Relaxed structures from a DFT study of a free-standing (111) film of 5 cation layers cut from cubic P-43m HfO2; at -3% biaxial strain, bare

They can include metastable forms, forms that only their symmetry keeps from distorting, and reference structures, such as a clean host or a free molecule. Many lattices were held, and may come from another functional. Learned potentials proposed many of the starting structures, and made any amorphous part.

A bulk crystal (HfO2), relaxed in r2SCAN+rVV10 with the lattice of the film's plane held:
{"group": "R3m", "cell": {"a": 6.946, "c": 9.181}, "sites": [["Hf", "3a", 0, 0, 0.9848], ["Hf", "9b", 0.0024, 0.5012, 0.0028], ["O", "3a", 0, 0, 0.2834], ["O", "3a", 0, 0, 0.7639], ["O", "9b", 0.0291, 0.5145, 0.2381], ["O", "9b", 0.0323, 0.5161, 0.7483]]}

A film (20 Hf and 40 O atoms), relaxed in r2SCAN+rVV10:
60
Lattice="6.9455 0 0 3.4728 6.015 0 0 0 28.4" pbc="T T F"
O 3.761 0.175 7.019
O 2.028 3.192 7.024
O 5.267 3.058 7.146
O 0.083 0.051 7.301
Hf 7.152 4.145 7.682
Hf 5.367 1.127 8.02
Hf 3.648 4.095 8.015
Hf 1.855 1.079 8.057
O 7.206 2.271 8.616
O 5.573 5.123 8.646
O 3.525 2.038 8.849
O 8.617 4.992 8.873
O 5.516 1.146 10.11
O 3.733 4.209 10.107
O 1.657 0.978 10.276
O 6.91 3.985 10.601
Hf 3.568 2.073 10.908
Hf 8.729 5.045 10.942
Hf 7.065 2.073 11.163
Hf 5.33 5.094 11.152
O 3.684 0.198 11.622
O 2.016 3.107 11.679
O 5.071 2.938 11.994
O 10.332 5.966 11.976
O 7.146 2.138 13.247
O 5.441 5.139 13.243
O 8.495 4.934 13.54
O 3.324 1.898 13.652
Hf 10.393 6.012 14.034
Hf 5.175 2.985 14.069
Hf 1.763 3.033 14.332
Hf 3.491 0.006 14.365
O 3.614 4.12 14.748
O 5.388 1.083 14.86
O 1.496 0.878 15.156
O 6.737 3.88 15.152
O 3.551 0.052 16.423
O 1.866 3.078 16.406
O 4.921 2.91 16.719
O 10.199 5.82 16.78
Hf 1.607 0.924 17.249
Hf 6.817 3.945 17.233
Hf 5.154 0.972 17.458
Hf 3.369 3.944 17.493
O 6.971 2.034 17.798
O 5.281 5.038 18.124
O 3.206 1.808 18.292
O 8.366 4.87 18.289
O 5.267 1.022 19.526
O 3.412 3.98 19.551
O 1.363 0.895 19.748
O 6.676 3.748 19.789
Hf 5.08 4.943 20.343
Hf 3.29 1.923 20.385
Hf 8.513 4.889 20.379
Hf 6.73 1.872 20.718
O 6.853 5.968 21.099
O 8.617 2.957 21.254
O 4.908 2.819 21.377
O 10.124 5.842 21.381

A film (20 Hf and 40 O atoms), relaxed in r2SCAN+rVV10 with its symmetry held:
60
Lattice="6.9455 0 0 3.4728 6.015 0 0 0 28" pbc="T T F"
O 3.473 0.101 7.014
O 1.824 2.957 7.014
O 5.121 2.957 7.014
O 0 0 7.245
Hf 6.946 4.01 7.632
Hf 1.736 1.002 7.975
Hf 5.21 1.002 7.975
Hf 3.473 4.011 7.975
O 6.946 2.212 8.676
O 5.388 4.909 8.676
O 8.503 4.909 8.676
O 3.473 2.005 8.787
O 1.59 0.918 10.076
O 5.355 0.918 10.076
O 3.473 4.179 10.076
O 6.946 4.01 10.552
Hf 3.473 2.005 10.84
Hf 6.946 2.028 10.984
Hf 5.229 5.001 10.984
Hf 8.662 5.001 10.984
O 3.473 0.195 11.698
O 1.905 2.91 11.698
O 5.041 2.91 11.698
O 0 0 11.849
O 6.946 2.188 13.144
O 5.367 4.921 13.144
O 8.524 4.921 13.144
O 3.473 2.005 13.542
Hf 0 0 13.888
Hf 3.473 0.009 14.052
Hf 1.744 3.003 14.052
Hf 5.201 3.003 14.052
O 1.579 0.911 14.751
O 5.367 0.911 14.751
O 3.473 4.192 14.751
O 6.946 4.01 14.941
O 3.473 0.165 16.206
O 1.879 2.925 16.206
O 5.067 2.925 16.206
O 0 0 16.572
Hf 6.946 4.01 17.003
Hf 1.735 1.002 17.089
Hf 5.21 1.002 17.089
Hf 3.473 4.011 17.089
O 6.946 2.158 17.813
O 5.342 4.936 17.813
O 8.549 4.936 17.813
O 3.473 2.005 17.981
O 1.62 0.935 19.217
O 5.326 0.935 19.217
O 3.473 4.145 19.217
O 6.946 4.01 19.479
Hf 3.473 2.005 20.076
Hf 6.946 1.993 20.051
Hf 5.199 5.018 20.051
Hf 8.692 5.018 20.051
O 3.473 0.097 20.862
O 1.82 2.959 20.862
O 5.125 2.959 20.862
O 0 0 20.986

A film (20 Hf and 40 O atoms), relaxed in r2SCAN+rVV10:
60
Lattice="6.9455 0 0 3.4728 6.015 0 0 0 28.2" pbc="T T F"
O 1.736 2.712 7.005
O 5.21 2.709 7.005
O 6.946 5.974 7.125
O 3.47 5.948 7.279
Hf 6.944 3.8 7.67
Hf 1.755 0.844 7.997
Hf 5.188 0.846 7.995
Hf 3.469 3.904 8.04
O 5.303 4.69 8.619
O 8.584 4.687 8.628
O 3.47 1.972 8.825
O 6.947 2.102 8.851
O 1.695 0.713 10.086
O 5.249 0.716 10.086
O 3.474 4.113 10.24
O 6.942 4.068 10.573
Hf 3.472 1.914 10.888
Hf 6.944 1.974 10.936
Hf 5.205 4.904 11.113
Hf 8.683 4.903 11.109
O 1.802 2.756 11.631
O 5.141 2.754 11.641
O 6.942 0.104 11.935
O 3.472 0.172 11.953
O 5.23 4.797 13.203
O 8.657 4.793 13.202
O 6.947 2.21 13.45
O 3.468 2.177 13.599
Hf 3.47 0.048 14.047
Hf 6.944 0.026 13.994
Hf 5.213 2.995 14.262
Hf 8.674 2.997 14.267
O 1.699 0.836 14.779
O 5.242 0.839 14.766
O 6.941 4.229 15.079
O 3.473 4.272 15.076
O 1.753 2.912 16.338
O 5.188 2.906 16.337
O 3.476 0.264 16.577
O 6.938 0.235 16.686
Hf 3.471 4.134 17.197
Hf 6.943 4.126 17.168
Hf 1.738 1.079 17.336
Hf 5.202 1.083 17.341
O 5.235 4.956 17.922
O 8.651 4.952 17.945
O 6.946 2.301 18.146
O 3.467 2.268 18.164
O 1.713 1.006 19.403
O 5.228 1.014 19.405
O 3.477 4.304 19.565
O 6.936 4.272 19.644
Hf 3.472 2.142 20.27
Hf 6.942 2.148 20.259
Hf 5.2 5.159 20.316
Hf 8.684 5.151 20.291
O 8.698 3.061 21.041
O 5.188 3.059 21.052
O 6.945 0.248 21.195
O 3.47 0.271 21.175
